Relaxed structures from a DFT study of these cases:
- a 2-atom Bi cluster on bare monoclinic HfO2(-111)
- a single Bi adatom on bare monoclinic HfO2(-111)
- a 3-atom Bi cluster on bare monoclinic HfO2(-111)
- a 4-atom Bi cluster on bare monoclinic HfO2(-111)
- a 5-atom Bi cluster on bare monoclinic HfO2(-111)
- a 6-atom Bi cluster on bare monoclinic HfO2(-111)

They can include metastable forms and reference structures, such as a clean host or a free molecule. Learned potentials proposed many of the starting structures, and made any amorphous part.

A slab (Bi4Hf36O72), relaxed in r2SCAN+rVV10 with the first 36 atoms held:
112
Lattice="11.8704 0 0 -4.9449 11.0328 0 0 0 27.3" pbc="T T F"
O 7.924 3.174 2
O 2.319 6.852 2
O -3.286 10.529 2
O 10.59 0.416 2.448
O 4.985 4.093 2.448
O -0.62 7.771 2.448
O 4.385 0.5 2.553
O -1.22 4.177 2.553
O 5.045 7.855 2.553
O 8.164 0.628 2.949
Hf 9.442 2.306 2.904
O 2.559 4.306 2.949
Hf 3.837 5.984 2.904
O -3.046 7.983 2.949
Hf -1.768 9.662 2.904
O 1.771 1.988 3.136
O 8.036 5.665 3.136
O 2.431 9.343 3.136
Hf 3.79 2.556 3.16
Hf -1.815 6.234 3.16
Hf 4.451 9.911 3.16
Hf 6.25 0.095 3.445
Hf 0.579 0.316 3.425
Hf 0.645 3.772 3.445
Hf 6.844 3.994 3.425
Hf 6.91 7.45 3.445
Hf 1.239 7.671 3.425
O 5.826 2.098 3.943
O 0.221 5.776 3.943
O 6.486 9.454 3.943
O -0.571 2.208 4.154
O 5.695 5.886 4.154
O 0.09 9.564 4.154
O 8.513 3.06 4.492
O 2.908 6.738 4.492
O -2.697 10.416 4.492
O 3.737 2.898 5.127
O -1.867 6.569 5.131
O 4.397 10.259 5.132
O 6.638 0.179 5.5
O 1.03 3.86 5.496
O 7.299 7.534 5.496
O 0.226 0.264 5.734
O 6.492 3.941 5.735
O 0.889 7.619 5.734
Hf 5.488 2.026 6.043
Hf -0.12 5.698 6.033
Hf 6.142 9.382 6.031
O 4.217 0.428 6.2
O -1.394 4.108 6.201
O 4.871 7.788 6.177
Hf -0.284 2.243 6.274
Hf 5.976 5.918 6.271
Hf 0.374 9.595 6.272
Hf 8.535 3.524 6.505
Hf 2.936 7.221 6.495
Hf -2.671 10.895 6.498
O 9.65 1.671 6.583
O 4.04 5.356 6.585
O -1.571 9.025 6.564
Hf 2.771 3.755 6.742
Hf -2.835 7.439 6.735
Hf 8.368 0.089 6.752
O 1.761 1.839 7.042
O 8.029 5.51 7.045
O 2.425 9.198 7.047
O 7.229 1.92 7.283
O 1.618 5.601 7.279
O -3.992 9.275 7.277
O 4.489 2.882 7.629
O -1.085 6.566 7.644
O 5.169 10.232 7.646
O -0.245 2.745 8.278
O 6.023 6.452 8.267
O 0.388 10.034 8.285
O 8.829 3.569 8.643
O 3.224 7.261 8.617
O -2.375 10.914 8.613
O 8.025 0.013 8.848
O 2.433 3.686 8.841
O -3.171 7.359 8.823
Hf 1.409 1.784 9.338
Hf 7.695 5.458 9.291
Hf 2.006 5.692 9.329
Hf 2.084 9.134 9.327
Hf -3.599 9.356 9.329
Hf 7.612 2.013 9.387
O 6.445 3.814 9.479
O 0.227 0.112 9.611
Hf 4.452 3.225 9.616
Hf -1.135 6.905 9.615
Hf 5.135 10.583 9.612
O 5.66 1.462 9.712
O 0.886 7.475 9.65
O 0.096 5.159 9.841
Hf -1.177 3.471 9.874
Hf 5.082 7.152 9.864
O 6.371 8.828 9.871
Hf -0.538 10.829 9.857
O 9.553 1.576 10.168
O 3.871 5.306 10.216
O -1.738 8.953 10.23
O 3.252 1.667 10.321
O -2.337 5.373 10.322
O 3.93 9.042 10.33
O 0.346 2.604 10.776
O 6.601 6.241 10.762
O 1.005 9.97 10.774
Bi 6.948 3.903 12.637
Bi 7.005 0.83 12.734
Bi 4.503 2.301 13.319
Bi 6.829 2.467 15.236

A slab (Bi4Hf36O72), relaxed in PBEsol with the first 36 atoms held:
112
Lattice="11.8704 0 0 -4.9449 11.0328 0 0 0 27.3" pbc="T T F"
O 7.924 3.174 2
O 2.319 6.852 2
O -3.286 10.529 2
O 10.59 0.416 2.448
O 4.985 4.093 2.448
O -0.62 7.771 2.448
O 4.385 0.5 2.553
O -1.22 4.177 2.553
O 5.045 7.855 2.553
O 8.164 0.628 2.949
Hf 9.442 2.306 2.904
O 2.559 4.306 2.949
Hf 3.837 5.984 2.904
O -3.046 7.983 2.949
Hf -1.768 9.662 2.904
O 1.771 1.988 3.136
O 8.036 5.665 3.136
O 2.431 9.343 3.136
Hf 3.79 2.556 3.16
Hf -1.815 6.234 3.16
Hf 4.451 9.911 3.16
Hf 6.25 0.095 3.445
Hf 0.579 0.316 3.425
Hf 0.645 3.772 3.445
Hf 6.844 3.994 3.425
Hf 6.91 7.45 3.445
Hf 1.239 7.671 3.425
O 5.826 2.098 3.943
O 0.221 5.776 3.943
O 6.486 9.454 3.943
O -0.571 2.208 4.154
O 5.695 5.886 4.154
O 0.09 9.564 4.154
O 8.513 3.06 4.492
O 2.908 6.738 4.492
O -2.697 10.416 4.492
O 3.732 2.897 5.13
O -1.871 6.579 5.13
O 4.392 10.233 5.13
O 6.636 0.17 5.496
O 1.028 3.857 5.499
O 7.298 7.539 5.5
O 0.227 0.26 5.725
O 6.494 3.945 5.733
O 0.892 7.624 5.726
Hf 5.479 2.022 6.018
Hf -0.124 5.705 6.048
Hf 6.146 9.365 6.025
O 4.212 0.427 6.189
O -1.393 4.101 6.195
O 4.868 7.782 6.203
Hf -0.284 2.241 6.263
Hf 5.986 5.929 6.282
Hf 0.37 9.595 6.275
Hf 8.533 3.539 6.493
Hf 2.924 7.186 6.495
Hf -2.681 10.898 6.486
O 9.637 1.667 6.558
O 4.045 5.349 6.576
O -1.563 9.04 6.592
Hf 8.377 0.087 6.732
Hf 2.755 3.773 6.756
Hf -2.816 7.427 6.766
O 1.752 1.844 7.042
O 8.024 5.519 7.054
O 2.414 9.175 7.069
O 7.213 1.911 7.265
O 1.628 5.606 7.278
O -3.985 9.277 7.282
O 4.503 2.869 7.626
O -1.111 6.553 7.633
O 5.182 10.249 7.63
O -0.28 2.683 8.277
O 6.017 6.427 8.287
O 0.424 10.109 8.299
O 8.823 3.539 8.592
O 3.23 7.262 8.648
O -2.382 10.956 8.6
O 2.401 3.681 8.839
O 3.082 11.028 8.814
O -3.152 7.372 8.876
Hf 1.404 1.808 9.335
Hf 7.606 1.988 9.315
Hf 7.659 5.452 9.328
Hf 2.119 9.074 9.265
Hf -3.609 9.381 9.326
Hf 2.03 5.699 9.413
O 0.83 7.492 9.486
O 0.227 0.135 9.645
Hf 4.482 3.2 9.584
O 6.497 3.765 9.61
Hf 5.131 10.607 9.592
O 0.075 5.131 9.736
Hf -1.15 6.882 9.683
Hf -1.222 3.473 9.832
Hf -0.597 10.845 9.82
O 5.717 1.434 9.885
Hf 5.092 7.163 9.909
O 6.36 8.851 9.863
O 4.011 5.173 10.063
O 9.471 1.598 10.217
O -1.756 9.073 10.232
O 3.266 1.665 10.31
O -2.356 5.29 10.284
O 3.935 9.107 10.298
O 0.331 2.656 10.787
O 6.618 6.276 10.776
O 0.969 9.893 10.827
Bi 2.969 6.803 12.403
Bi 0.854 4.87 12.863
Bi -1.141 6.999 12.89
Bi 1.048 9.038 12.855

A slab (Bi4Hf36O72), relaxed in rev-vdW-DF2 with the first 36 atoms held:
112
Lattice="11.8704 0 0 -4.9449 11.0328 0 0 0 27.3" pbc="T T F"
O 7.924 3.174 2
O 2.319 6.852 2
O -3.286 10.529 2
O 10.59 0.416 2.448
O 4.985 4.093 2.448
O -0.62 7.771 2.448
O 4.385 0.5 2.553
O -1.22 4.177 2.553
O 5.045 7.855 2.553
O 8.164 0.628 2.949
Hf 9.442 2.306 2.904
O 2.559 4.306 2.949
Hf 3.837 5.984 2.904
O -3.046 7.983 2.949
Hf -1.768 9.662 2.904
O 1.771 1.988 3.136
O 8.036 5.665 3.136
O 2.431 9.343 3.136
Hf 3.79 2.556 3.16
Hf -1.815 6.234 3.16
Hf 4.451 9.911 3.16
Hf 6.25 0.095 3.445
Hf 0.579 0.316 3.425
Hf 0.645 3.772 3.445
Hf 6.844 3.994 3.425
Hf 6.91 7.45 3.445
Hf 1.239 7.671 3.425
O 5.826 2.098 3.943
O 0.221 5.776 3.943
O 6.486 9.454 3.943
O -0.571 2.208 4.154
O 5.695 5.886 4.154
O 0.09 9.564 4.154
O 8.513 3.06 4.492
O 2.908 6.738 4.492
O -2.697 10.416 4.492
O 3.729 2.901 5.145
O -1.875 6.58 5.144
O 4.389 10.233 5.145
O 6.641 0.171 5.509
O 1.034 3.86 5.514
O 7.302 7.54 5.514
O 0.223 0.257 5.746
O 0.889 7.622 5.747
O 6.49 3.942 5.754
Hf 5.48 2.025 6.039
Hf 6.147 9.369 6.048
Hf -0.124 5.708 6.07
O 4.21 0.426 6.206
O -1.393 4.1 6.218
O 4.866 7.782 6.225
Hf -0.284 2.242 6.288
Hf 5.986 5.929 6.308
Hf 0.37 9.597 6.298
Hf 8.53 3.532 6.516
Hf 2.923 7.182 6.517
Hf -2.683 10.893 6.508
O 9.635 1.661 6.574
O 4.044 5.343 6.601
O -1.566 9.035 6.612
Hf 8.375 0.077 6.76
Hf 2.753 3.762 6.785
Hf -2.819 7.418 6.794
O 1.753 1.84 7.067
O 8.024 5.516 7.083
O 2.413 9.173 7.098
O 7.205 1.904 7.305
O 1.621 5.602 7.321
O -3.993 9.272 7.322
O 4.505 2.856 7.671
O -1.109 6.547 7.673
O 5.186 10.241 7.676
O -0.29 2.659 8.324
O 6.009 6.418 8.331
O 0.413 10.101 8.341
O 8.828 3.532 8.626
O -2.379 10.951 8.638
O 3.23 7.26 8.688
O 2.396 3.672 8.885
O -3.155 7.363 8.923
O 3.081 11.023 8.858
Hf 2.114 9.075 9.315
Hf 1.399 1.803 9.398
Hf 7.604 1.981 9.371
Hf 7.657 5.448 9.384
Hf -3.613 9.374 9.38
Hf 2.021 5.691 9.466
Hf 4.477 3.193 9.643
O 0.825 7.491 9.552
O 0.225 0.128 9.716
O 6.493 3.761 9.663
Hf -1.156 6.875 9.741
Hf 5.125 10.599 9.654
O 0.066 5.123 9.781
O 5.716 1.423 9.944
Hf -1.229 3.466 9.895
O 6.354 8.838 9.915
Hf -0.601 10.836 9.885
Hf 5.083 7.152 9.971
O 4.004 5.166 10.132
O 9.459 1.594 10.298
O -1.765 9.065 10.307
O 3.258 1.656 10.392
O 9.503 5.276 10.364
O 3.922 9.1 10.376
O 6.62 6.269 10.845
O 0.332 2.654 10.857
O 0.973 9.883 10.894
Bi 2.982 6.78 12.52
Bi -1.167 6.979 12.973
Bi 1.048 9.043 12.956
Bi 0.861 4.844 13.066

A slab (Bi4Hf36O72), relaxed in PBEsol with the first 36 atoms held:
112
Lattice="11.8704 0 0 -4.9449 11.0328 0 0 0 27.3" pbc="T T F"
O 7.924 3.174 2
O 2.319 6.852 2
O -3.286 10.529 2
O 10.59 0.416 2.448
O 4.985 4.093 2.448
O -0.62 7.771 2.448
O 4.385 0.5 2.553
O -1.22 4.177 2.553
O 5.045 7.855 2.553
O 8.164 0.628 2.949
Hf 9.442 2.306 2.904
O 2.559 4.306 2.949
Hf 3.837 5.984 2.904
O -3.046 7.983 2.949
Hf -1.768 9.662 2.904
O 1.771 1.988 3.136
O 8.036 5.665 3.136
O 2.431 9.343 3.136
Hf 3.79 2.556 3.16
Hf -1.815 6.234 3.16
Hf 4.451 9.911 3.16
Hf 6.25 0.095 3.445
Hf 0.579 0.316 3.425
Hf 0.645 3.772 3.445
Hf 6.844 3.994 3.425
Hf 6.91 7.45 3.445
Hf 1.239 7.671 3.425
O 5.826 2.098 3.943
O 0.221 5.776 3.943
O 6.486 9.454 3.943
O -0.571 2.208 4.154
O 5.695 5.886 4.154
O 0.09 9.564 4.154
O 8.513 3.06 4.492
O 2.908 6.738 4.492
O -2.697 10.416 4.492
O 3.736 2.89 5.127
O -1.869 6.567 5.129
O 4.393 10.252 5.133
O 6.638 0.179 5.5
O 1.026 3.859 5.494
O 7.294 7.538 5.495
O 0.226 0.263 5.732
O 6.492 3.937 5.732
O 0.89 7.617 5.728
Hf 5.49 2.016 6.03
Hf -0.124 5.694 6.026
Hf 6.138 9.378 6.025
O 4.215 0.424 6.196
O -1.398 4.105 6.198
O 4.87 7.781 6.184
Hf -0.286 2.245 6.279
Hf 5.979 5.919 6.268
Hf 0.376 9.595 6.269
Hf 8.529 3.526 6.505
Hf 2.93 7.213 6.495
Hf -2.676 10.891 6.495
O 9.647 1.674 6.585
O 4.039 5.349 6.581
O -1.569 9.026 6.568
Hf 2.765 3.756 6.737
Hf -2.838 7.439 6.737
Hf 8.371 0.088 6.762
O 1.759 1.835 7.04
O 8.022 5.514 7.035
O 2.416 9.191 7.05
O 7.225 1.918 7.287
O 1.616 5.595 7.273
O -3.99 9.275 7.273
O 4.495 2.875 7.62
O -1.086 6.567 7.634
O 5.166 10.227 7.64
O -0.229 2.763 8.278
O 6.016 6.426 8.272
O 0.388 10.048 8.283
O 8.812 3.594 8.645
O 3.217 7.248 8.616
O -2.38 10.921 8.616
O 2.43 3.68 8.827
O -3.177 7.358 8.817
O 3.061 11.024 8.848
Hf 1.407 1.776 9.332
Hf 7.68 5.455 9.307
Hf 2.007 5.683 9.323
Hf 2.082 9.123 9.321
Hf -3.598 9.355 9.324
Hf 7.621 2.012 9.379
O 6.448 3.796 9.544
O 0.231 0.1 9.629
Hf 4.451 3.213 9.584
Hf -1.136 6.912 9.6
O 0.882 7.472 9.644
Hf 5.131 10.562 9.61
O 5.669 1.464 9.772
Hf -1.185 3.485 9.879
O 0.1 5.163 9.853
Hf 5.084 7.135 9.871
O 6.372 8.812 9.863
Hf -0.535 10.829 9.85
O 9.612 1.562 9.997
O 3.866 5.28 10.215
O -1.736 8.953 10.22
O 3.26 1.676 10.318
O -2.331 5.396 10.308
O 3.921 9.012 10.321
O 0.34 2.59 10.783
O 6.593 6.232 10.77
O 1.005 9.973 10.785
Bi 7.636 0.467 12.581
Bi 8.09 3.484 12.596
Bi 10.376 1.641 13.159
Bi 8.166 1.931 15.136

A slab (Bi4Hf36O72), relaxed in rev-vdW-DF2 with the first 36 atoms held:
112
Lattice="11.8704 0 0 -4.9449 11.0328 0 0 0 27.3" pbc="T T F"
O 7.924 3.174 2
O 2.319 6.852 2
O -3.286 10.529 2
O 10.59 0.416 2.448
O 4.985 4.093 2.448
O -0.62 7.771 2.448
O 4.385 0.5 2.553
O -1.22 4.177 2.553
O 5.045 7.855 2.553
O 8.164 0.628 2.949
Hf 9.442 2.306 2.904
O 2.559 4.306 2.949
Hf 3.837 5.984 2.904
O -3.046 7.983 2.949
Hf -1.768 9.662 2.904
O 1.771 1.988 3.136
O 8.036 5.665 3.136
O 2.431 9.343 3.136
Hf 3.79 2.556 3.16
Hf -1.815 6.234 3.16
Hf 4.451 9.911 3.16
Hf 6.25 0.095 3.445
Hf 0.579 0.316 3.425
Hf 0.645 3.772 3.445
Hf 6.844 3.994 3.425
Hf 6.91 7.45 3.445
Hf 1.239 7.671 3.425
O 5.826 2.098 3.943
O 0.221 5.776 3.943
O 6.486 9.454 3.943
O -0.571 2.208 4.154
O 5.695 5.886 4.154
O 0.09 9.564 4.154
O 8.513 3.06 4.492
O 2.908 6.738 4.492
O -2.697 10.416 4.492
O 3.733 2.893 5.142
O -1.873 6.569 5.144
O 4.39 10.255 5.148
O 6.643 0.182 5.514
O 1.031 3.861 5.508
O 7.299 7.54 5.508
O 0.885 7.614 5.749
O 0.222 0.261 5.752
O 6.488 3.935 5.753
Hf -0.124 5.697 6.048
Hf 6.139 9.38 6.046
Hf 5.489 2.02 6.052
O 4.213 0.423 6.219
O -1.401 4.105 6.219
O 4.867 7.781 6.206
Hf -0.286 2.246 6.304
Hf 5.979 5.92 6.294
Hf 0.375 9.595 6.294
Hf 8.527 3.522 6.528
Hf 2.927 7.207 6.518
Hf -2.68 10.885 6.518
O 9.645 1.668 6.609
O 4.037 5.344 6.602
O -1.571 9.021 6.59
Hf 8.368 0.077 6.79
Hf 2.763 3.747 6.766
Hf -2.839 7.43 6.766
O 1.759 1.832 7.069
O 8.021 5.512 7.064
O 2.417 9.188 7.077
O 7.217 1.913 7.33
O 1.607 5.589 7.315
O -3.999 9.27 7.313
O 4.497 2.866 7.664
O -1.084 6.558 7.679
O 5.168 10.216 7.683
O -0.241 2.75 8.323
O 6.004 6.415 8.319
O 0.376 10.028 8.328
O 8.814 3.588 8.679
O 3.22 7.243 8.653
O -2.378 10.918 8.651
O 2.429 3.672 8.873
O -3.179 7.351 8.863
O 3.06 11.017 8.894
Hf 1.405 1.774 9.391
Hf 7.615 2.004 9.43
Hf 7.676 5.452 9.363
Hf 2.002 5.677 9.378
Hf 2.077 9.119 9.378
Hf -3.604 9.35 9.378
Hf 4.447 3.205 9.645
O 6.445 3.792 9.611
O 0.224 0.098 9.686
Hf -1.143 6.902 9.662
O 0.878 7.465 9.706
Hf 5.125 10.555 9.666
O 5.666 1.453 9.825
Hf -1.194 3.472 9.941
O 0.095 5.149 9.906
Hf 5.074 7.126 9.937
O 6.367 8.803 9.919
Hf -0.543 10.818 9.915
O 9.592 1.557 10.099
O 3.856 5.275 10.296
O -1.748 8.949 10.298
O 3.254 1.665 10.401
O -2.341 5.384 10.383
O 3.913 9.004 10.4
O 0.345 2.591 10.85
O 6.597 6.23 10.839
O 1.001 9.962 10.85
Bi 7.624 0.463 12.757
Bi 8.036 3.502 12.754
Bi 10.364 1.675 13.361
Bi 8.116 1.959 15.331

A slab (Bi5Hf36O72, net moment 1 μB), relaxed in r2SCAN+rVV10 with the first 36 atoms held:
113
Lattice="11.8704 0 0 -4.9449 11.0328 0 0 0 27.3" pbc="T T F"
O 7.924 3.174 2
O 2.319 6.852 2
O -3.286 10.529 2
O 10.59 0.416 2.448
O 4.985 4.093 2.448
O -0.62 7.771 2.448
O 4.385 0.5 2.553
O -1.22 4.177 2.553
O 5.045 7.855 2.553
O 8.164 0.628 2.949
Hf 9.442 2.306 2.904
O 2.559 4.306 2.949
Hf 3.837 5.984 2.904
O -3.046 7.983 2.949
Hf -1.768 9.662 2.904
O 1.771 1.988 3.136
O 8.036 5.665 3.136
O 2.431 9.343 3.136
Hf 3.79 2.556 3.16
Hf -1.815 6.234 3.16
Hf 4.451 9.911 3.16
Hf 6.25 0.095 3.445
Hf 0.579 0.316 3.425
Hf 0.645 3.772 3.445
Hf 6.844 3.994 3.425
Hf 6.91 7.45 3.445
Hf 1.239 7.671 3.425
O 5.826 2.098 3.943
O 0.221 5.776 3.943
O 6.486 9.454 3.943
O -0.571 2.208 4.154
O 5.695 5.886 4.154
O 0.09 9.564 4.154
O 8.513 3.06 4.492
O 2.908 6.738 4.492
O -2.697 10.416 4.492
O 3.739 2.89 5.128
O -1.872 6.587 5.136
O 4.396 10.245 5.125
O 6.634 0.177 5.495
O 1.03 3.859 5.497
O 7.305 7.53 5.503
O 0.222 0.259 5.736
O 6.497 3.942 5.735
O 0.889 7.626 5.734
Hf 5.485 2.021 6.03
Hf -0.137 5.716 6.046
Hf 6.16 9.373 6.04
O 4.211 0.432 6.211
O -1.396 4.109 6.181
O 4.883 7.779 6.2
Hf -0.284 2.243 6.266
Hf 5.987 5.919 6.273
Hf 0.368 9.602 6.285
Hf 8.541 3.54 6.495
Hf 2.94 7.204 6.479
Hf -2.683 10.88 6.503
O 9.643 1.674 6.572
O 4.038 5.347 6.558
O -1.561 9.036 6.587
Hf 8.378 0.086 6.726
Hf 2.765 3.759 6.73
Hf -2.824 7.44 6.784
O 1.763 1.836 7.029
O 2.428 9.185 7.045
O 8.031 5.52 7.059
O 7.216 1.915 7.276
O 1.623 5.607 7.267
O -3.978 9.273 7.289
O 4.527 2.895 7.641
O 5.143 10.223 7.62
O -1.097 6.561 7.662
O -0.254 2.757 8.262
O 5.989 6.346 8.291
O 0.442 10.107 8.298
O 8.816 3.554 8.605
O 3.24 7.258 8.608
O -2.379 10.947 8.646
O 2.428 3.691 8.81
O 3.092 11.028 8.825
O -3.188 7.357 8.889
Hf 2.126 9.088 9.248
Hf 1.392 1.792 9.305
Hf 7.605 1.996 9.327
Hf 7.692 5.441 9.323
Hf 1.998 5.679 9.319
Hf -3.587 9.369 9.409
O 0.174 0.134 9.456
Hf 4.473 3.248 9.602
O 0.904 7.475 9.579
Hf 5.118 10.575 9.589
O 6.494 3.788 9.665
Hf -1.13 6.902 9.698
O 6.316 8.816 9.726
O 0.105 5.129 9.811
O 5.699 1.465 9.869
Hf -1.193 3.468 9.864
Hf 5.088 7.149 9.866
Hf -0.586 10.861 9.851
O -1.595 8.962 10.048
O 9.466 1.601 10.215
O 3.871 5.281 10.218
O 3.266 1.728 10.277
O -2.354 5.298 10.315
O 3.91 9.028 10.334
O 0.324 2.573 10.762
O 6.634 6.311 10.789
O 1.047 9.928 10.794
Bi -4.083 10.016 12.621
Bi 0.702 9.635 12.939
Bi -0.511 6.948 12.961
Bi 8.49 7.239 12.973
Bi 3.316 0.475 13.173

A slab (Bi5Hf36O72, net moment 1 μB), relaxed in r2SCAN+rVV10 with the first 36 atoms held:
113
Lattice="11.8704 0 0 -4.9449 11.0328 0 0 0 27.3" pbc="T T F"
O 7.924 3.174 2
O 2.319 6.852 2
O -3.286 10.529 2
O 10.59 0.416 2.448
O 4.985 4.093 2.448
O -0.62 7.771 2.448
O 4.385 0.5 2.553
O -1.22 4.177 2.553
O 5.045 7.855 2.553
O 8.164 0.628 2.949
Hf 9.442 2.306 2.904
O 2.559 4.306 2.949
Hf 3.837 5.984 2.904
O -3.046 7.983 2.949
Hf -1.768 9.662 2.904
O 1.771 1.988 3.136
O 8.036 5.665 3.136
O 2.431 9.343 3.136
Hf 3.79 2.556 3.16
Hf -1.815 6.234 3.16
Hf 4.451 9.911 3.16
Hf 6.25 0.095 3.445
Hf 0.579 0.316 3.425
Hf 0.645 3.772 3.445
Hf 6.844 3.994 3.425
Hf 6.91 7.45 3.445
Hf 1.239 7.671 3.425
O 5.826 2.098 3.943
O 0.221 5.776 3.943
O 6.486 9.454 3.943
O -0.571 2.208 4.154
O 5.695 5.886 4.154
O 0.09 9.564 4.154
O 8.513 3.06 4.492
O 2.908 6.738 4.492
O -2.697 10.416 4.492
O 3.738 2.905 5.13
O -1.872 6.567 5.124
O 4.399 10.248 5.131
O 6.641 0.181 5.501
O 1.027 3.845 5.502
O 7.294 7.538 5.495
O 0.232 0.27 5.735
O 6.495 3.939 5.734
O 0.886 7.622 5.733
Hf 5.484 2.03 6.029
Hf -0.11 5.705 6.045
Hf 6.143 9.377 6.031
O 4.216 0.432 6.17
O -1.381 4.098 6.227
O 4.869 7.787 6.2
Hf -0.295 2.246 6.3
Hf 5.978 5.925 6.265
Hf 0.378 9.597 6.275
Hf 8.545 3.53 6.496
Hf 2.923 7.195 6.515
Hf -2.664 10.891 6.475
O 9.631 1.67 6.565
O 4.05 5.349 6.578
O -1.565 9.038 6.583
Hf 8.373 0.072 6.741
Hf 2.763 3.784 6.748
Hf -2.829 7.435 6.734
O 1.765 1.845 7.047
O 8.021 5.51 7.039
O 2.427 9.181 7.049
O 7.228 1.928 7.287
O 1.621 5.595 7.264
O -3.985 9.287 7.269
O 4.502 2.867 7.636
O -1.122 6.56 7.614
O 5.189 10.251 7.641
O -0.288 2.614 8.349
O 6.023 6.446 8.264
O 0.426 10.139 8.268
O 8.874 3.58 8.648
O -2.382 10.954 8.597
O 3.224 7.224 8.66
O 2.413 3.685 8.84
O -3.163 7.375 8.828
O 3.087 11.025 8.825
Hf 1.478 1.736 9.239
Hf 7.627 1.991 9.333
Hf 7.65 5.468 9.283
Hf 2.083 9.122 9.319
Hf -3.605 9.374 9.318
Hf 2.003 5.678 9.438
O 0.832 7.486 9.406
Hf 4.49 3.224 9.597
O 6.505 3.783 9.552
Hf -1.134 6.929 9.608
Hf 5.137 10.577 9.611
O 0.249 0.126 9.69
O 0.003 5.126 9.708
O 6.371 8.829 9.834
O 5.737 1.472 9.901
Hf -1.234 3.486 9.935
Hf 5.077 7.148 9.873
Hf -0.506 10.832 9.871
O 4.014 5.211 10.101
O 9.506 1.556 10.195
O -1.742 9.014 10.2
O 3.279 1.677 10.317
O 3.942 9.045 10.311
O -2.408 5.399 10.351
O 0.487 2.653 10.789
O 6.617 6.269 10.759
O 0.977 9.895 10.772
Bi 2.046 6.033 12.589
Bi 1.076 3.242 12.819
Bi 9.177 5.961 12.807
Bi -0.335 7.697 12.937
Bi 10.036 3.297 13.359

A slab (Bi5Hf36O72, net moment 1 μB), relaxed in r2SCAN+rVV10 with the first 36 atoms held:
113
Lattice="11.8704 0 0 -4.9449 11.0328 0 0 0 27.3" pbc="T T F"
O 7.924 3.174 2
O 2.319 6.852 2
O -3.286 10.529 2
O 10.59 0.416 2.448
O 4.985 4.093 2.448
O -0.62 7.771 2.448
O 4.385 0.5 2.553
O -1.22 4.177 2.553
O 5.045 7.855 2.553
O 8.164 0.628 2.949
Hf 9.442 2.306 2.904
O 2.559 4.306 2.949
Hf 3.837 5.984 2.904
O -3.046 7.983 2.949
Hf -1.768 9.662 2.904
O 1.771 1.988 3.136
O 8.036 5.665 3.136
O 2.431 9.343 3.136
Hf 3.79 2.556 3.16
Hf -1.815 6.234 3.16
Hf 4.451 9.911 3.16
Hf 6.25 0.095 3.445
Hf 0.579 0.316 3.425
Hf 0.645 3.772 3.445
Hf 6.844 3.994 3.425
Hf 6.91 7.45 3.445
Hf 1.239 7.671 3.425
O 5.826 2.098 3.943
O 0.221 5.776 3.943
O 6.486 9.454 3.943
O -0.571 2.208 4.154
O 5.695 5.886 4.154
O 0.09 9.564 4.154
O 8.513 3.06 4.492
O 2.908 6.738 4.492
O -2.697 10.416 4.492
O 3.737 2.891 5.131
O -1.87 6.583 5.131
O 4.393 10.248 5.124
O 6.636 0.183 5.495
O 1.036 3.856 5.498
O 7.294 7.525 5.501
O 0.225 0.267 5.733
O 6.496 3.948 5.733
O 0.887 7.617 5.735
Hf 5.483 2.021 6.031
Hf -0.123 5.705 6.029
Hf 6.154 9.383 6.045
O 4.209 0.432 6.2
O -1.391 4.11 6.173
O 4.882 7.777 6.222
Hf -0.282 2.241 6.275
Hf 5.971 5.922 6.291
Hf 0.376 9.603 6.268
Hf 8.544 3.537 6.476
Hf 2.934 7.207 6.494
Hf -2.682 10.876 6.515
O 9.645 1.685 6.583
O 4.028 5.344 6.558
O -1.554 9.027 6.578
Hf 8.38 0.081 6.737
Hf 2.768 3.751 6.741
Hf -2.841 7.463 6.75
O 1.767 1.828 7.05
O 8.03 5.522 7.049
O 2.421 9.188 7.04
O 7.224 1.934 7.271
O 1.616 5.595 7.284
O -3.982 9.275 7.266
O 4.53 2.896 7.645
O -1.102 6.545 7.639
O 5.146 10.242 7.614
O -0.236 2.783 8.271
O 5.98 6.305 8.334
O 0.421 10.13 8.266
O 8.827 3.603 8.602
O 3.26 7.226 8.622
O -2.375 10.906 8.658
O 8.043 0.026 8.829
O 2.431 3.673 8.829
O -3.191 7.364 8.844
Hf 7.741 5.418 9.243
Hf 1.422 1.765 9.321
Hf 7.608 2.021 9.321
Hf 2.016 5.666 9.334
Hf 2.056 9.143 9.294
O 0.174 0.13 9.421
Hf -3.596 9.363 9.434
Hf 4.474 3.225 9.616
Hf -1.117 6.902 9.6
O 0.901 7.461 9.563
Hf 5.123 10.588 9.607
O 6.509 3.81 9.683
O 6.292 8.798 9.688
O 5.712 1.483 9.842
Hf -1.168 3.475 9.874
O 0.124 5.151 9.899
Hf 5.022 7.181 9.889
Hf -0.519 10.829 9.875
O -1.591 8.895 10.105
O 9.47 1.659 10.203
O 3.894 5.252 10.217
O 3.28 1.693 10.315
O -2.337 5.36 10.325
O 3.887 9.043 10.271
O 0.318 2.541 10.774
O 6.713 6.327 10.792
O 1.023 9.955 10.763
Bi -3.586 9.702 12.604
Bi 7.25 6.931 12.825
Bi 10.892 0.387 12.988
Bi 3.542 9.801 13.093
Bi 4.332 7.081 13.423
